Relaxed structures from a DFT study of interstitial Zn at the As core of the 90° Shockley partial in GaAs (F-43m)

They can include metastable forms and reference structures, such as a clean host or a free molecule. Learned potentials proposed many of the starting structures, and made any amorphous part.

The defect in the dipole's cell (As288Ga288Zn, charge +2), relaxed in r2SCAN:
577
Lattice="19.6274 -19.6999 0.0151 21.968 19.6999 -0.0305 0 0 16.0337" pbc="T T T"
Ga 22.728 -15.984 0.009
As 15.684 -13.531 0.009
As 22.626 -13.531 0.008
Ga 18.003 -12.708 0.01
Ga 24.906 -12.669 0.004
As 10.975 -10.273 0.016
As 17.966 -10.25 0.009
As 24.879 -10.228 0.005
Ga 20.284 -9.434 0.009
As 20.311 -6.977 0.012
As 27.2 -6.981 0.007
Ga 15.694 -6.152 0.005
Ga 22.625 -6.154 0.012
Ga 29.507 -6.192 0.022
Ga 8.6 -6.134 0.013
As 8.51 -3.669 0.016
As 15.812 -3.692 0.004
As 22.727 -3.696 0.018
As 29.56 -3.734 0.026
Ga 3.825 -2.873 0.007
Ga 18.171 -2.877 0.01
Ga 25.039 -2.865 0.019
As 18.495 -0.43 0.009
As 25.292 -0.406 0.028
Ga 1.139 0.426 0.009
Ga 20.817 0.427 0
As 35.463 2.822 0.007
As 21.126 2.871 0.004
As 28.123 2.863 0.005
As 14.345 3.003 -0.001
Ga 23.459 3.709 0.009
Ga 37.772 3.715 -0.016
Ga 16.637 3.753 0.001
As 30.589 6.07 0.016
As 16.707 6.185 0.006
As 23.575 6.163 0.002
Ga 32.927 6.934 -0.008
Ga 19.003 6.992 -0.001
Ga 25.904 6.977 0.006
As 12.133 9.426 -0.013
As 19.026 9.438 -0.002
As 25.946 9.437 -0.003
Ga 14.434 10.211 0.02
Ga 28.274 10.248 0.003
Ga 21.324 10.263 -0.009
As 21.29 12.718 -0.017
As 28.251 12.717 -0.012
Ga 16.705 13.457 -0.014
Ga 23.593 13.54 -0.018
Ga 18.883 16.79 -0.019
As 3.486 -0.416 0.06
Ga 7.9 0.429 0.069
Ga 27.599 0.467 0.061
Ga 30.561 3.573 0.072
As 14.416 12.649 0.053
Ga 31.881 -3.015 0.168
Ga 13.887 0.621 0.25
As 32.451 -0.626 0.679
Ga 11.614 0.622 1.338
As 34.744 -0.626 1.74
Ga 12.172 -6.07 1.948
As 12.229 -3.582 1.865
As 10.96 2.941 1.907
As 17.001 -16.815 2.008
Ga 19.3 -15.976 2.012
As 19.175 -13.527 2.011
As 26.045 -13.497 1.993
Ga 14.47 -12.75 2.013
Ga 21.478 -12.705 2.01
As 14.463 -10.268 2.009
As 21.439 -10.253 2.01
As 28.307 -10.249 1.996
Ga 30.616 -9.499 2.004
Ga 9.813 -9.408 2.024
Ga 16.796 -9.439 2.016
Ga 23.74 -9.426 2.012
As 30.607 -7.074 2.01
As 16.831 -6.971 2.023
As 23.763 -6.976 2.012
As 9.826 -6.914 2.013
Ga 19.165 -6.159 2.02
Ga 26.069 -6.169 2.009
As 5.033 -3.677 2.02
As 19.279 -3.698 2.03
As 26.15 -3.713 2.01
Ga 35.121 -3.044 1.993
Ga 21.612 -2.864 2.023
Ga 28.453 -2.926 2.023
Ga 14.662 -2.828 1.988
As 28.737 -0.468 1.974
As 21.872 -0.411 2.031
Ga 17.465 0.426 2.031
Ga 24.193 0.442 2.02
Ga 39.352 0.441 1.99
As 4.241 2.877 1.999
As 17.704 2.874 2.008
As 24.602 2.879 2.014
Ga 34.161 3.573 2
Ga 20.012 3.703 2.011
Ga 26.978 3.694 2.029
Ga 6.49 3.768 1.964
Ga 13.207 3.83 1.98
As 34.098 6.069 1.99
As 13.265 6.246 2.006
As 20.124 6.156 2.005
As 27.071 6.154 2.014
Ga 29.429 6.928 2.03
Ga 8.701 7.022 1.954
Ga 15.575 6.986 2.01
Ga 22.432 6.989 2.006
As 15.584 9.419 2.018
As 22.473 9.446 1.999
As 29.461 9.418 2.006
Ga 17.878 10.236 2.004
Ga 24.787 10.269 1.999
As 17.847 12.681 2
As 24.767 12.73 1.99
Ga 20.133 13.517 1.992
Ga 27.084 13.558 1.994
As 20.034 15.97 1.981
Ga 22.312 16.811 1.978
As 22.028 19.272 1.988
Ga 32.896 -6.302 2.096
Ga 7.35 -2.811 2.059
As 15.161 -0.407 2.071
Ga 4.652 0.434 2.058
As 31.704 2.766 2.12
As 32.86 -3.87 2.198
As 7.038 -0.353 2.2
Ga 31.006 0.4 2.392
As 11.748 -0.371 3.672
Ga 35.741 0.42 3.849
Ga 11.166 -2.772 3.92
As 38.122 -0.43 3.901
Ga 9.854 3.819 3.939
As 20.45 -16.82 4.016
Ga 22.734 -15.981 4.018
As 15.681 -13.541 4.011
As 22.62 -13.535 4.015
Ga 18.002 -12.715 4.013
Ga 24.908 -12.71 4.011
As 10.979 -10.27 4.022
As 17.971 -10.257 4.015
As 24.865 -10.267 4.013
Ga 27.159 -9.47 4.005
Ga 13.301 -9.399 4.005
Ga 20.289 -9.437 4.015
As 20.323 -6.981 4.016
As 27.155 -7.038 4.012
As 13.319 -6.909 3.987
Ga 29.465 -6.329 4.014
Ga 22.636 -6.151 4.016
Ga 15.673 -6.12 4.025
Ga 8.672 -6.026 4.023
As 29.452 -3.915 4.005
As 36.257 -3.774 4.012
As 15.76 -3.65 4.038
As 22.747 -3.696 4.017
As 8.694 -3.513 4.027
Ga 3.804 -2.886 4.016
Ga 18.139 -2.857 4.031
Ga 25.061 -2.869 4.014
As 3.482 -0.427 4.021
As 25.32 -0.416 4.002
Ga 1.164 0.432 4.004
Ga 27.634 0.398 3.951
As 28.134 2.828 4.036
As 14.281 2.886 3.969
As 21.13 2.876 4.018
As 35.431 2.857 3.98
As 7.573 2.997 3.99
Ga 16.581 3.692 4.008
Ga 23.464 3.717 4.015
Ga 37.767 3.703 3.971
As 16.681 6.141 4.011
As 9.844 6.244 3.952
As 23.584 6.174 4.01
Ga 32.935 6.937 4.002
Ga 12.137 7.028 4.009
Ga 18.982 6.963 4.008
Ga 25.914 6.997 4.012
As 19.017 9.413 4.004
As 12.129 9.452 4.012
As 25.965 9.463 4.003
Ga 14.443 10.193 4.028
Ga 21.315 10.249 4.004
Ga 28.299 10.29 4.002
As 21.285 12.703 3.996
As 28.307 12.776 3.993
Ga 16.7 13.476 4.006
Ga 23.586 13.528 3.993
As 23.477 15.984 3.984
Ga 18.872 16.815 3.968
As 18.459 -0.409 4.087
Ga 14.047 0.423 4.064
Ga 20.803 0.431 4.057
Ga 30.559 3.607 4.115
As 30.591 6.092 4.061
As 14.432 12.62 4.055
Ga 31.669 -3.048 4.2
Ga 8.056 0.614 4.262
As 31.146 -0.643 4.711
Ga 10.323 0.617 5.359
As 28.867 -0.614 5.799
As 34.82 -0.483 5.872
Ga 39.275 0.423 5.922
As 10.94 2.936 5.92
As 16.971 -16.824 6.009
Ga 19.28 -15.989 6.017
As 19.164 -13.536 6.021
As 26.045 -13.494 6.028
Ga 14.51 -12.704 6.015
Ga 21.469 -12.715 6.021
As 21.432 -10.261 6.022
As 14.485 -10.237 6.006
As 28.309 -10.249 6.009
Ga 30.611 -9.475 6.034
Ga 9.815 -9.407 6.026
Ga 16.815 -9.425 6.017
Ga 23.732 -9.436 6.016
As 16.85 -6.965 6.014
As 23.755 -6.987 6.021
As 30.605 -7.047 6.04
As 9.826 -6.914 6.026
Ga 19.183 -6.152 6.02
Ga 26.06 -6.194 6.02
Ga 12.169 -6.069 6.01
As 5.013 -3.705 6.013
As 19.303 -3.695 6.019
As 26.125 -3.747 6.023
As 12.219 -3.576 6.007
Ga 28.427 -3.018 5.995
Ga 21.64 -2.862 6.024
Ga 35.093 -2.948 5.99
Ga 7.322 -2.836 6.015
As 21.953 -0.413 6.032
Ga 4.503 0.439 6.043
Ga 24.283 0.441 6.022
As 4.238 2.889 6.009
As 17.682 2.868 6.02
As 24.603 2.885 6.019
Ga 13.229 3.736 5.979
Ga 20.001 3.698 6.017
Ga 26.963 3.699 6.01
Ga 34.239 3.688 6.019
Ga 6.501 3.77 6.022
As 34.157 6.15 6.001
As 13.253 6.178 6
As 20.116 6.153 6.015
As 27.069 6.16 6.016
Ga 8.707 7.017 5.973
Ga 15.558 6.958 6.015
Ga 22.428 6.983 6.012
Ga 29.412 6.973 6.034
As 15.582 9.392 6.023
As 22.47 9.439 6.009
As 29.453 9.447 6.014
Ga 17.875 10.219 6.006
Ga 24.785 10.259 6.007
As 17.853 12.663 5.997
As 24.759 12.718 5.998
Ga 20.129 13.527 5.993
Ga 27.076 13.536 5.994
As 20.026 15.985 5.976
Ga 22.307 16.824 5.982
As 22.002 19.284 5.96
Ga 32.907 -6.3 6.066
As 32.881 -3.868 6.116
Ga 14.624 -2.797 6.064
As 6.795 -0.413 6.101
Ga 17.296 0.429 6.083
As 31.912 2.821 6.114
As 14.904 -0.343 6.205
Ga 32.585 0.438 6.348
As 10.194 -0.398 7.681
Ga 35.952 0.386 7.842
Ga 10.826 -2.799 7.923
Ga 9.868 3.788 7.938
As 20.441 -16.821 8.022
Ga 22.728 -15.983 8.028
As 15.683 -13.533 8.022
As 22.625 -13.53 8.025
Ga 18.002 -12.707 8.027
Ga 24.905 -12.668 8.02
As 10.98 -10.26 8.033
As 17.97 -10.248 8.026
As 24.879 -10.227 8.022
Ga 13.312 -9.424 8.014
Ga 20.289 -9.429 8.026
Ga 27.182 -9.425 8.013
As 20.323 -6.971 8.029
As 27.203 -6.979 8.025
As 13.35 -6.949 7.993
Ga 29.509 -6.193 8.041
Ga 8.601 -6.133 8.032
Ga 15.697 -6.148 8.021
Ga 22.642 -6.147 8.028
As 36.252 -3.8 7.973
As 8.511 -3.668 8.036
As 15.815 -3.688 8.021
As 22.76 -3.687 8.03
As 29.564 -3.736 8.035
Ga 3.824 -2.873 8.025
Ga 18.174 -2.873 8.027
Ga 25.084 -2.859 8.027
As 18.497 -0.426 8.024
As 25.489 -0.416 7.963
As 38.251 -0.439 7.955
Ga 1.134 0.425 8.023
Ga 20.821 0.428 8.011
Ga 27.891 0.423 7.954
As 35.454 2.819 7.997
As 7.625 2.894 8.005
As 21.128 2.874 8.02
As 28.177 2.862 7.987
As 14.341 3.005 8.018
Ga 23.462 3.713 8.019
Ga 37.763 3.71 7.994
Ga 16.633 3.757 8.021
As 30.597 6.112 8.025
As 9.837 6.217 7.972
As 16.704 6.188 8.025
As 23.576 6.166 8.019
Ga 12.134 6.996 8.003
Ga 19 6.996 8.019
Ga 25.908 6.975 8.021
Ga 32.939 6.952 8.005
As 12.129 9.425 8.014
As 19.024 9.44 8.018
As 25.947 9.436 8.015
Ga 14.44 10.184 8.025
Ga 21.322 10.267 8.01
Ga 28.274 10.251 8.023
As 14.426 12.612 8.042
As 21.289 12.721 8.002
As 28.252 12.719 8.008
Ga 16.701 13.458 7.991
Ga 23.592 13.542 8.001
As 23.488 16 7.989
Ga 18.87 16.796 7.979
As 3.483 -0.416 8.077
Ga 7.902 0.429 8.09
Ga 30.58 3.634 8.059
Ga 31.886 -3.036 8.168
Ga 13.883 0.624 8.27
As 32.461 -0.642 8.578
Ga 11.61 0.623 9.364
As 34.75 -0.628 9.707
As 12.229 -3.582 9.883
As 10.959 2.942 9.927
As 16.991 -16.818 10.018
Ga 19.293 -15.978 10.027
As 19.174 -13.528 10.028
As 26.044 -13.494 10.011
Ga 14.471 -12.75 10.027
Ga 21.477 -12.704 10.027
As 14.465 -10.268 10.024
As 21.442 -10.251 10.028
As 28.304 -10.245 10.014
Ga 30.608 -9.485 10.03
Ga 9.816 -9.409 10.043
Ga 16.799 -9.438 10.032
Ga 23.744 -9.421 10.03
As 30.6 -7.056 10.041
As 16.835 -6.969 10.038
As 23.774 -6.969 10.031
As 9.828 -6.914 10.032
Ga 19.171 -6.156 10.033
Ga 26.081 -6.157 10.029
Ga 12.173 -6.071 9.966
As 5.031 -3.678 10.039
As 19.292 -3.695 10.04
As 26.18 -3.7 10.032
Ga 35.126 -3.048 9.987
Ga 21.628 -2.861 10.027
Ga 28.49 -2.908 10.045
Ga 14.662 -2.828 10.004
As 28.802 -0.451 10.033
As 21.93 -0.411 10.006
Ga 17.464 0.429 10.044
Ga 24.28 0.431 9.956
Ga 39.309 0.434 9.971
As 4.24 2.878 10.017
As 17.703 2.878 10.025
As 24.621 2.874 10.011
Ga 34.157 3.568 9.997
Ga 20.012 3.706 10.025
Ga 26.998 3.669 10.019
Ga 6.489 3.77 9.982
Ga 13.206 3.83 10
As 27.081 6.137 10.019
As 34.103 6.066 10
As 13.265 6.246 10.026
As 20.123 6.158 10.022
Ga 29.433 6.93 10.046
Ga 8.7 7.025 9.972
Ga 15.574 6.988 10.031
Ga 22.432 6.99 10.022
As 15.582 9.421 10.039
As 22.472 9.447 10.017
As 29.462 9.419 10.026
Ga 17.873 10.242 10.022
Ga 24.787 10.268 10.017
As 17.84 12.69 10.013
As 24.765 12.73 10.009
Ga 20.126 13.523 10.005
Ga 27.083 13.558 10.014
As 20.021 15.977 9.988
Ga 22.3 16.814 9.99
As 21.998 19.274 9.989
Ga 32.913 -6.362 10.08
As 32.903 -3.957 10.144
Ga 7.348 -2.811 10.078
As 15.161 -0.406 10.086
Ga 4.649 0.434 10.075
As 31.705 2.789 10.087
As 7.035 -0.352 10.218
Ga 31.089 0.405 10.284
As 11.752 -0.373 11.694
Ga 11.166 -2.774 11.938
As 38.135 -0.431 11.921
Ga 35.75 0.402 11.85
As 20.446 -16.818 12.031
Ga 22.733 -15.977 12.034
As 15.676 -13.55 12.027
As 22.624 -13.529 12.032
Ga 17.998 -12.719 12.03
Ga 24.913 -12.698 12.028
As 10.98 -10.281 12.04
As 17.969 -10.261 12.031
As 24.877 -10.251 12.031
Ga 13.301 -9.404 12.021
Ga 20.287 -9.44 12.031
Ga 27.174 -9.439 12.023
As 20.321 -6.983 12.032
As 27.184 -6.999 12.035
As 13.319 -6.912 12.003
Ga 22.634 -6.153 12.03
Ga 29.489 -6.229 12.046
Ga 15.673 -6.121 12.039
Ga 8.672 -6.028 12.041
As 36.249 -3.761 12.029
As 22.745 -3.697 12.029
As 8.694 -3.515 12.045
Ga 3.797 -2.885 12.031
Ga 18.144 -2.857 12.038
Ga 25.061 -2.873 12.028
As 3.468 -0.426 12.032
As 25.286 -0.417 11.992
Ga 1.146 0.431 12.007
Ga 20.831 0.426 12.038
Ga 27.587 0.419 11.975
As 35.418 2.84 11.986
As 14.283 2.885 11.986
As 21.138 2.872 12.025
As 7.573 2.999 12.007
Ga 16.581 3.696 12.026
Ga 23.473 3.705 12.018
Ga 37.756 3.692 11.985
Ga 9.854 3.822 11.958
As 16.68 6.145 12.032
As 9.844 6.248 11.969
As 23.588 6.165 12.02
Ga 32.939 6.923 12.016
Ga 12.136 7.033 12.027
Ga 18.982 6.966 12.025
Ga 25.919 6.985 12.02
As 19.014 9.417 12.021
As 12.13 9.457 12.03
As 25.967 9.454 12.016
Ga 21.312 10.252 12.02
Ga 28.3 10.285 12.022
As 21.279 12.707 12.011
As 28.307 12.772 12.011
Ga 16.696 13.487 12.022
Ga 23.58 13.53 12.008
As 23.468 15.986 11.997
Ga 18.87 16.815 11.984
As 29.521 -3.787 12.061
As 15.764 -3.651 12.051
Ga 31.817 -3.039 12.123
As 32.364 -0.642 12.097
As 18.478 -0.41 12.086
Ga 14.051 0.422 12.082
As 28.128 2.832 12.056
Ga 30.559 3.586 12.098
As 30.593 6.076 12.079
Ga 14.444 10.199 12.053
As 14.43 12.626 12.079
Ga 8.056 0.615 12.28
Ga 10.322 0.617 13.374
Zn 30.545 -0.338 13.49
Ga 39.283 0.423 13.945
As 10.941 2.937 13.936
As 16.965 -16.827 14.027
Ga 19.275 -15.992 14.033
As 19.161 -13.54 14.037
As 26.047 -13.49 14.044
Ga 14.506 -12.717 14.032
Ga 21.466 -12.719 14.038
As 21.426 -10.267 14.038
As 14.479 -10.247 14.023
As 28.313 -10.239 14.025
Ga 30.613 -9.458 14.046
Ga 9.814 -9.415 14.043
Ga 16.81 -9.432 14.033
Ga 23.726 -9.443 14.033
As 16.844 -6.97 14.03
As 23.738 -6.999 14.039
As 9.826 -6.92 14.043
Ga 19.177 -6.157 14.034
Ga 26.039 -6.21 14.04
Ga 12.169 -6.073 14.026
As 26.084 -3.774 14.05
As 5.01 -3.705 14.027
As 19.295 -3.7 14.032
As 12.221 -3.579 14.023
Ga 21.63 -2.868 14.035
Ga 35.122 -2.949 14.04
Ga 7.319 -2.835 14.03
As 35.021 -0.463 14.003
As 21.929 -0.418 14.039
Ga 24.245 0.443 14.028
As 4.238 2.891 14.024
As 17.687 2.866 14.033
As 24.596 2.882 14.034
Ga 13.231 3.735 13.995
Ga 20.007 3.692 14.028
Ga 26.954 3.701 14.037
Ga 34.245 3.661 14.037
Ga 6.5 3.773 14.037
As 20.12 6.149 14.028
As 34.15 6.128 14.023
As 13.255 6.178 14.014
As 27.065 6.159 14.034
Ga 8.708 7.024 13.988
Ga 15.557 6.966 14.037
Ga 22.432 6.977 14.025
As 22.47 9.435 14.021
As 29.455 9.432 14.033
Ga 17.874 10.224 14.024
Ga 24.785 10.254 14.019
As 17.847 12.669 14.015
As 24.758 12.715 14.011
Ga 20.126 13.528 14.012
Ga 27.074 13.536 14.009
As 20.021 15.986 13.996
Ga 22.303 16.823 14
As 22.008 19.285 13.979
As 30.613 -7.024 14.055
Ga 32.914 -6.272 14.096
As 32.894 -3.836 14.143
Ga 28.369 -3.013 14.056
Ga 14.628 -2.799 14.078
As 28.376 -0.58 14.062
As 6.789 -0.413 14.115
Ga 4.497 0.439 14.054
Ga 17.312 0.425 14.091
As 31.896 2.779 14.134
Ga 29.414 6.952 14.057
As 15.579 9.404 14.052
As 14.916 -0.345 14.218
Ga 32.815 0.466 14.455
As 10.192 -0.399 15.693
Ga 10.826 -2.799 15.937
As 20.441 -16.822 16.038
Ga 13.307 -9.432 16.031
Ga 27.183 -9.426 16.031
As 13.347 -6.955 16.01
As 36.261 -3.803 16.021
As 38.326 -0.442 16.013
Ga 36.056 0.407 15.991
As 7.625 2.895 16.019
Ga 9.869 3.789 15.953
As 9.839 6.219 15.986
Ga 12.137 6.996 16.014
As 23.489 15.998 16.004
